Relaxed point defects in VCu2CsTe4 (Ama2)

Each is one defect in a periodic cell, named by the atoms that it adds and removes. Nearby atoms may have rearranged, and its site needn't be the most stable one. Unless it was free, the lattice is the bulk crystal's, which may come from another functional.

One Cu vacancy (Cs8Cu15Te32V8), relaxed in r2SCAN:
63
Lattice="8.2287 0 -5.9517 0 0 11.9033 0 -21.0033 0" pbc="T T T"
Te 6.199 -0.02 -4.458
Te 8.218 -8.36 -4.416
V 6.17 -12.59 -2.965
Cu 6.178 -2.106 -2.968
Te 4.15 -18.877 -1.476
Te 6.168 -14.652 -1.54
Te 2.057 -10.485 -1.472
Te 6.169 -10.512 -1.465
Cs 6.172 -6.574 -1.521
Te 4.106 -2.153 -1.45
Cu 8.227 -20.973 -0.025
V 2.057 -18.893 -0.042
Cu 6.17 -12.611 0.013
Cu 2.057 -8.392 0.012
V 6.163 -2.096 0.008
Cu 4.072 -0.005 -0.049
Cs 6.15 -17.112 1.448
Te 2.057 -16.918 1.417
Te 6.168 -4.157 1.442
Te 2.057 -20.865 1.535
Te 0.01 -12.648 1.54
Te 4.104 -12.648 1.54
Te 4.125 -8.36 1.536
Te 8.221 -8.348 1.536
Cs 2.057 -3.828 1.463
Te 6.144 -0.02 1.494
Cu -0.001 -10.502 2.941
Cu 4.115 -10.502 2.941
V 6.173 -12.59 2.987
V 2.057 -8.412 2.985
Cu 6.165 -2.106 2.983
Te 6.175 -14.652 4.411
Cs 2.057 -14.506 4.4
Cs 6.171 -6.574 4.43
Te 2.057 -6.341 4.401
Te 0.094 -18.869 4.496
Te 4.021 -18.869 4.496
Te 8.193 -18.877 4.476
Te 2.057 -10.488 4.487
Te 6.174 -10.512 4.486
Te 0.005 -2.122 4.521
Te 4.109 -2.122 4.521
Cu 4.116 -20.973 5.927
V 2.057 -18.927 6.013
Cu 6.173 -12.611 5.964
Cu 2.057 -8.382 5.958
V 6.18 -2.096 5.96
Cs 6.193 -17.112 7.4
Te 2.057 -16.843 7.422
Te 6.175 -4.157 7.394
Cs 2.057 -3.935 7.405
Te 0.011 -12.646 7.486
Te 4.104 -12.646 7.486
Te 4.122 -8.348 7.488
Te 2.057 -0.02 7.491
Cu 2.057 -18.901 8.938
Cu -0.001 -10.498 8.885
Cu 4.115 -10.498 8.885
V 2.057 -8.402 8.942
Cs 2.057 -14.451 10.401
Te 2.057 -6.342 10.377
Te 0.008 -2.153 10.454
Cu 0.043 -0.005 11.854
